Relaxed structures: Rb3IrO4

In Rb3IrO4, one Ir atom in 4 was replaced by Rh or Pt. All runs used one cell of 32 atoms, in which the atoms and the lattice relaxed.

Rb3IrO4 (I4/mmm), spin-polarized, relaxed in PBEsol:
{"group": "I4/mmm", "cell": {"a": 6.499, "c": 7.375}, "sites": [["Ir", "2b", 0, 0, 0.5], ["O", "8h", 0.2015, 0.2015, 0.5], ["Rb", "2a", 0, 0, 0], ["Rb", "4d", 0, 0.5, 0.25]]}

Rb3IrO4 (I4/mmm), spin-polarized, relaxed in r2SCAN+D3(BJ):
{"group": "I4/mmm", "cell": {"a": 6.517, "c": 7.307}, "sites": [["Ir", "2b", 0, 0, 0.5], ["O", "8h", 0.2007, 0.2007, 0.5], ["Rb", "2a", 0, 0, 0], ["Rb", "4d", 0, 0.5, 0.25]]}

Rb3IrO4 (I4/mmm), spin-polarized, relaxed in HSEsol:
{"group": "I4/mmm", "cell": {"a": 6.465, "c": 7.364}, "sites": [["Ir", "2b", 0, 0, 0.5], ["O", "8h", 0.2, 0.2, 0.5], ["Rb", "2a", 0, 0, 0], ["Rb", "4d", 0, 0.5, 0.25]]}

Rb3IrO4 (I4/mmm), spin-polarized, relaxed in HSE06:
{"group": "I4/mmm", "cell": {"a": 6.547, "c": 7.579}, "sites": [["Ir", "2b", 0, 0, 0.5], ["O", "8h", 0.1985, 0.1985, 0.5], ["Rb", "2a", 0, 0, 0], ["Rb", "4d", 0, 0.5, 0.25]]}

Rh substituting for Ir in Rb3IrO4 (I4/mmm), 1 in 4, spin-polarized, relaxed in r2SCAN:
{"group": "I4/mmm", "cell": {"a": 9.254, "c": 14.781}, "sites": [["Ir", "2a", 0, 0, 0], ["Ir", "4d", 0, 0.5, 0.25], ["O", "8i", 0, 0.1996, 0], ["O", "8j", 0, 0.2014, 0.5], ["O", "16n", 0, 0.3003, 0.2497], ["Rb", "4c", 0, 0.5, 0], ["Rb", "4e", 0, 0, 0.2498], ["Rb", "16m", 0.2477, 0.2477, 0.3763], ["Rh", "2b", 0, 0, 0.5]]}

Rh substituting for Ir in Rb3IrO4 (I4/mmm), 1 in 4, spin-polarized, relaxed in PBEsol:
{"group": "I4/mmm", "cell": {"a": 9.194, "c": 14.711}, "sites": [["Ir", "2a", 0, 0, 0], ["Ir", "4d", 0, 0.5, 0.25], ["O", "8i", 0, 0.2008, 0], ["O", "8j", 0, 0.203, 0.5], ["O", "16n", 0, 0.2991, 0.2493], ["Rb", "4c", 0, 0.5, 0], ["Rb", "4e", 0, 0, 0.2475], ["Rb", "16m", 0.2459, 0.2459, 0.3768], ["Rh", "2b", 0, 0, 0.5]]}

Rh substituting for Ir in Rb3IrO4 (I4/mmm), 1 in 4, spin-polarized, relaxed in r2SCAN+D3(BJ):
{"group": "I4/mmm", "cell": {"a": 9.217, "c": 14.57}, "sites": [["Ir", "2a", 0, 0, 0], ["Ir", "4d", 0, 0.5, 0.25], ["O", "8i", 0, 0.2006, 0], ["O", "8j", 0, 0.2014, 0.5], ["O", "16n", 0, 0.2995, 0.2499], ["Rb", "4c", 0, 0.5, 0], ["Rb", "4e", 0, 0, 0.2507], ["Rb", "16m", 0.2488, 0.2488, 0.376], ["Rh", "2b", 0, 0, 0.5]]}

Rh substituting for Ir in Rb3IrO4 (I4/mmm), 1 in 4, spin-polarized, relaxed in HSEsol:
{"group": "I4/mmm", "cell": {"a": 9.14, "c": 14.688}, "sites": [["Ir", "2a", 0, 0, 0], ["Ir", "4d", 0, 0.5, 0.25], ["O", "8i", 0, 0.2, 0], ["O", "8j", 0, 0.1994, 0.5], ["O", "16n", 0, 0.2999, 0.25], ["Rb", "4c", 0, 0.5, 0], ["Rb", "4e", 0, 0, 0.2493], ["Rb", "16m", 0.2493, 0.2493, 0.3754], ["Rh", "2b", 0, 0, 0.5]]}

Rh substituting for Ir in Rb3IrO4 (I4/mmm), 1 in 4, spin-polarized, relaxed in HSE06:
{"group": "I4/mmm", "cell": {"a": 9.256, "c": 15.127}, "sites": [["Ir", "2a", 0, 0, 0], ["Ir", "4d", 0, 0.5, 0.25], ["O", "8i", 0, 0.1986, 0], ["O", "8j", 0, 0.1981, 0.5], ["O", "16n", 0, 0.3014, 0.2501], ["Rb", "4c", 0, 0.5, 0], ["Rb", "4e", 0, 0, 0.2483], ["Rb", "16m", 0.2491, 0.2491, 0.3754], ["Rh", "2b", 0, 0, 0.5]]}

Pt substituting for Ir in Rb3IrO4 (I4/mmm), 1 in 4, spin-polarized, relaxed in r2SCAN:
{"group": "I4/mmm", "cell": {"a": 9.265, "c": 14.789}, "sites": [["Ir", "2a", 0, 0, 0], ["Ir", "4d", 0, 0.5, 0.25], ["O", "8i", 0, 0.1999, 0], ["O", "8j", 0, 0.2033, 0.5], ["O", "16n", 0, 0.3001, 0.2506], ["Pt", "2b", 0, 0, 0.5], ["Rb", "4c", 0, 0.5, 0], ["Rb", "4e", 0, 0, 0.2505], ["Rb", "16m", 0.2492, 0.2492, 0.1247]]}

Pt substituting for Ir in Rb3IrO4 (I4/mmm), 1 in 4, spin-polarized, relaxed in PBEsol:
{"group": "I4/mmm", "cell": {"a": 9.206, "c": 14.705}, "sites": [["Ir", "2a", 0, 0, 0], ["Ir", "4d", 0, 0.5, 0.25], ["O", "8i", 0, 0.2009, 0], ["O", "8j", 0, 0.2051, 0.5], ["O", "16n", 0, 0.2991, 0.2506], ["Pt", "2b", 0, 0, 0.5], ["Rb", "4c", 0, 0.5, 0], ["Rb", "4e", 0, 0, 0.2494], ["Rb", "16m", 0.2495, 0.2495, 0.3759]]}

Pt substituting for Ir in Rb3IrO4 (I4/mmm), 1 in 4, spin-polarized, relaxed in r2SCAN+D3(BJ) (doubtful):
{"group": "I4/mmm", "cell": {"a": 9.23, "c": 14.586}, "sites": [["Ir", "2a", 0, 0, 0], ["Ir", "4d", 0, 0.5, 0.25], ["O", "8i", 0, 0.2004, 0], ["O", "8j", 0, 0.2037, 0.5], ["O", "16n", 0, 0.2995, 0.2504], ["Pt", "2b", 0, 0, 0.5], ["Rb", "4c", 0, 0.5, 0], ["Rb", "4e", 0, 0, 0.2501], ["Rb", "16m", 0.2493, 0.2493, 0.1249]]}

Pt substituting for Ir in Rb3IrO4 (I4/mmm), 1 in 4, spin-polarized, relaxed in HSEsol:
{"group": "I4/mmm", "cell": {"a": 9.157, "c": 14.702}, "sites": [["Ir", "2a", 0, 0, 0], ["Ir", "4d", 0, 0.5, 0.25], ["O", "8i", 0, 0.1997, 0], ["O", "8j", 0, 0.2027, 0.5], ["O", "16n", 0, 0.3002, 0.2505], ["Pt", "2b", 0, 0, 0.5], ["Rb", "4c", 0, 0.5, 0], ["Rb", "4e", 0, 0, 0.2492], ["Rb", "16m", 0.2494, 0.2494, 0.1248]]}
